Relaxed point defects in SrNb8O14 (Pbam)

Each is one defect in a periodic cell, named by the atoms that it adds and removes. Nearby atoms may have rearranged, and its site needn't be the most stable one. Unless it was free, the lattice is the bulk crystal's, which may come from another functional.

One interstitial O atom (Nb32O57Sr4, charge -2), loosely relaxed in r2SCAN:
93
Lattice="9.2551 0 5.9489 -9.2551 0 5.9489 0 -10.2815 5.9489" pbc="T T T"
O -2.414 -1.83 2.941
Nb 0.899 -1.396 2.954
O -0.279 -0.177 4.034
O 0.025 -2.616 4.418
O 2.258 -0.882 4.442
O -2.425 -4.254 4.478
Nb 1.163 -4.296 4.538
O -4.566 -2.612 4.458
Nb -1.137 -5.911 4.576
Nb -3.426 -0.756 4.56
Nb 5.788 -0.78 4.556
Nb 1.122 -6.82 5.942
O -2.461 -6.684 5.946
Sr -4.616 -5.137 5.944
O 2.486 -3.575 5.919
Nb -1.096 -3.44 5.923
Nb -5.71 -1.69 5.948
Nb 3.524 -1.68 5.903
O 7.088 -1.558 5.919
O -2.159 -1.549 5.94
Nb -1.139 -5.963 7.326
Nb 1.163 -4.349 7.288
Nb -3.447 -0.775 7.304
Nb 5.803 -0.785 7.302
O -2.232 -9.378 7.424
O 0 -7.642 7.447
O 4.592 -7.647 7.409
O 2.451 -6.005 7.386
O -2.429 -4.255 7.386
O 6.829 -4.253 7.376
O -4.537 -2.614 7.387
O 4.675 -2.612 7.388
O -9.236 -2.515 7.405
O 0.054 -2.511 7.39
O 2.229 -0.88 7.402
O -6.872 -0.974 7.464
O 0.306 -10.081 7.831
Nb -0.873 -8.863 8.91
O 2.438 -8.428 8.925
O -2.024 -7.092 8.907
O 7.061 -6.941 8.909
Nb -5.73 -6.787 8.916
Nb 3.569 -6.811 8.904
O -4.614 -5.131 8.905
O 0.004 -5.091 8.91
O 4.641 -5.13 8.906
Nb -3.5 -3.473 8.898
Nb 5.712 -3.449 8.912
O 2.221 -3.32 8.905
O -7.205 -3.167 8.907
O -2.417 -1.826 8.915
Nb 1.119 -1.709 8.902
O 4.618 -0.016 8.904
O 7.052 -9.379 10.414
O -2.357 -9.285 10.352
O 0.007 -7.744 10.409
O 9.228 -7.749 10.423
O -4.693 -7.645 10.428
O 4.606 -7.647 10.427
O -6.8 -6.002 10.427
O 2.452 -6.006 10.439
O -2.42 -4.276 10.418
O -4.562 -2.606 10.412
O 0.045 -2.52 10.408
O 2.225 -0.895 10.414
Nb -5.782 -9.485 10.51
Nb 3.477 -9.475 10.513
Nb -1.13 -5.994 10.485
Nb 1.165 -4.352 10.52
Sr -0.033 -0.043 11.534
O -7.071 -8.71 11.874
O 2.191 -8.7 11.895
Nb -3.52 -8.569 11.868
Nb 5.755 -8.579 11.911
Nb 1.132 -6.808 11.887
O -2.455 -6.686 11.873
Sr -4.615 -5.123 11.872
O 2.481 -3.573 11.89
Nb -1.108 -3.451 11.876
Sr 0.059 -10.218 12.23
Nb -1.139 -5.908 13.244
Nb -5.804 -9.502 13.254
Nb 3.492 -9.479 13.258
O -2.199 -9.364 13.35
O 2.445 -5.983 13.345
Nb 1.156 -4.266 13.278
O -0.019 -7.739 13.357
O 4.588 -7.653 13.351
O 2.442 -8.433 14.849
O 0.013 -10.271 14.856
O -4.593 -10.243 14.859
Nb -1.093 -8.553 14.862
O 0.022 -5.168 14.852

One interstitial O atom (Nb32O57Sr4), loosely relaxed in r2SCAN:
93
Lattice="9.2551 0 5.9489 -9.2551 0 5.9489 0 -10.2815 5.9489" pbc="T T T"
O 0.003 -5.129 2.969
O -2.415 -1.808 2.997
Nb 1.072 -1.687 2.97
O -4.621 0 2.99
O 4.371 -0.418 3.096
O -2.425 -4.266 4.479
O -4.556 -2.586 4.502
O 0.016 -2.538 4.472
Nb -1.167 -5.964 4.558
Nb 1.154 -4.352 4.576
O 4.679 -2.701 4.571
O 2.161 -0.941 4.553
Nb -3.439 -0.761 4.602
Nb 5.76 -0.832 4.588
Sr 0.065 -0.068 5.807
Nb 1.096 -6.825 5.943
O -2.485 -6.709 5.924
Nb -1.14 -3.452 5.944
O 2.443 -3.587 5.969
Nb -5.712 -1.685 5.965
Nb 3.503 -1.717 5.988
O -2.209 -1.6 5.958
O 7.076 -1.581 5.965
O 4.35 -7.26 7.131
Nb -1.196 -5.934 7.311
Nb 1.114 -4.318 7.33
Nb 5.796 -0.778 7.333
O -2.195 -9.393 7.38
O -0.048 -7.752 7.408
O -2.457 -4.27 7.402
O 6.831 -4.266 7.421
O -4.574 -2.62 7.413
O 4.666 -2.614 7.448
O -9.22 -2.529 7.419
O 0.008 -2.478 7.414
O -7.08 -0.87 7.383
O 2.194 -0.874 7.431
Nb -3.402 -0.797 7.415
O 2.251 -5.986 7.522
Nb 3.592 -6.743 8.844
Nb -1.071 -8.598 8.9
O 2.471 -8.449 8.902
O -2.194 -6.981 8.926
O 7.068 -7.039 8.877
Nb -5.714 -6.827 8.899
O -0.042 -5.106 8.921
Nb -3.585 -3.484 8.935
Nb 5.743 -3.431 8.928
O -7.052 -3.3 8.927
O 2.185 -3.297 8.917
O -2.423 -1.866 8.927
Nb 1.071 -1.671 8.933
O 0.01 -10.279 8.977
O -4.618 -5.159 8.969
O 4.629 -5.116 9.032
O -2.217 -9.374 10.424
O 7 -9.422 10.367
O -0.032 -7.751 10.419
O -4.648 -7.686 10.392
O 4.554 -7.715 10.36
O 9.191 -7.749 10.43
O 2.421 -6.01 10.426
O -2.413 -4.259 10.439
O 2.268 -0.901 10.438
Nb -5.772 -9.475 10.539
Nb 3.45 -9.531 10.508
O -6.826 -6.029 10.45
Nb -1.137 -5.927 10.509
Nb 1.177 -4.349 10.517
O 0.052 -2.518 10.454
Sr 4.627 -5.151 11.838
Sr -4.629 -5.086 11.812
O -7.121 -8.752 11.892
O 2.157 -8.751 11.891
Nb 5.723 -8.611 11.855
Nb -3.461 -8.495 11.898
Nb 1.136 -6.84 11.881
O -2.432 -6.704 11.866
O 2.469 -3.555 11.889
Nb -1.114 -3.448 11.9
O -1.766 -9.54 13.165
Nb -5.875 -9.47 13.313
Nb 3.466 -9.494 13.271
O 4.577 -7.665 13.329
O 2.453 -6.003 13.348
Nb -1.133 -5.935 13.279
Nb 1.179 -4.341 13.268
O 0.051 -7.684 13.416
O -3.939 -9.197 13.658
Nb -1.072 -8.666 14.786
O 2.446 -8.448 14.882
O 0.06 -10.27 15.096
Sr -0.022 -10.268 17.753

One interstitial O atom (Nb32O57Sr4, charge -1, atomic moments summing to 0.9 μB), loosely relaxed in r2SCAN:
93
Lattice="9.2551 0 5.9489 -9.2551 0 5.9489 0 -10.2815 5.9489" pbc="T T T"
O 0.019 -2.511 1.472
O -0.024 -5.082 2.973
O -2.419 -1.829 2.974
Nb 1.094 -1.636 2.969
O 4.256 -0.339 2.971
O -2.455 -4.239 4.494
O 0.021 -2.511 4.473
O 2.164 -0.889 4.543
Nb 5.876 -0.698 4.484
Nb -1.164 -5.935 4.556
Nb 1.148 -4.321 4.571
Nb -3.485 -0.793 4.562
Nb 1.084 -6.834 5.916
O -2.493 -6.653 5.947
O 2.458 -3.563 5.95
Nb -1.13 -3.434 5.943
Nb 3.523 -1.687 5.94
O -2.231 -1.56 5.944
O 7.022 -1.56 5.945
Sr 0.051 -0.004 5.874
Sr -4.615 -5.113 5.956
Sr 4.641 -5.115 5.951
Nb -5.731 -1.685 5.952
Sr -9.193 -0.012 5.98
Nb -1.169 -5.913 7.318
Nb 1.154 -4.34 7.316
O -7.098 -0.886 7.348
Nb 5.771 -0.797 7.332
O -0.072 -7.76 7.38
O 4.577 -7.65 7.402
O 2.415 -6.025 7.396
O -2.431 -4.255 7.402
O 6.8 -4.24 7.401
O -4.539 -2.59 7.384
O 4.629 -2.615 7.42
O 0.035 -2.511 7.402
O 2.205 -0.88 7.41
Nb -3.379 -0.699 7.405
O -2.285 -9.402 7.52
O 0.024 -10.253 8.935
Nb -1.104 -8.579 8.917
O 2.444 -8.434 8.919
O 7.055 -6.968 8.923
O -2.192 -6.941 8.922
Nb -5.726 -6.788 8.922
Nb 3.541 -6.776 8.923
O -4.633 -5.122 8.913
O 0.002 -5.134 8.922
O 4.621 -5.141 8.917
Nb -3.573 -3.429 8.922
Nb 5.701 -3.44 8.923
O -7.061 -3.278 8.92
O 2.169 -3.291 8.921
O -2.348 -1.893 8.921
Nb 1.059 -1.651 8.916
O 4.576 -0.022 8.92
O -2.283 -9.401 10.321
O -4.675 -7.656 10.415
O 9.194 -7.687 10.376
O 4.579 -7.647 10.44
O -6.829 -5.999 10.44
O 2.415 -6.023 10.447
O -2.434 -4.255 10.441
O 4.629 -2.613 10.421
O 0.038 -2.51 10.442
O 2.208 -0.882 10.432
Nb -5.802 -9.469 10.524
Nb 3.478 -9.479 10.499
O -0.075 -7.757 10.461
Nb -1.169 -5.913 10.527
Nb 1.155 -4.337 10.528
O -4.542 -2.589 10.457
O 7.336 -9.376 10.865
O -7.092 -8.726 11.901
O 2.162 -8.726 11.886
Nb -3.501 -8.552 11.877
Nb 5.753 -8.548 11.913
Nb 1.083 -6.834 11.926
O -2.493 -6.654 11.897
O 2.459 -3.564 11.896
Nb -1.13 -3.435 11.9
O -1.915 -9.377 12.926
Nb -5.777 -9.48 13.289
Nb 3.453 -9.47 13.263
Nb -1.165 -5.935 13.289
Nb 1.148 -4.323 13.271
O -0.06 -7.688 13.416
O 4.58 -7.659 13.377
O 2.426 -6.001 13.351
O -0.008 -10.265 14.885
O -3.012 -9.608 14.868
Nb -1.259 -8.706 14.868
O 2.43 -8.423 14.867
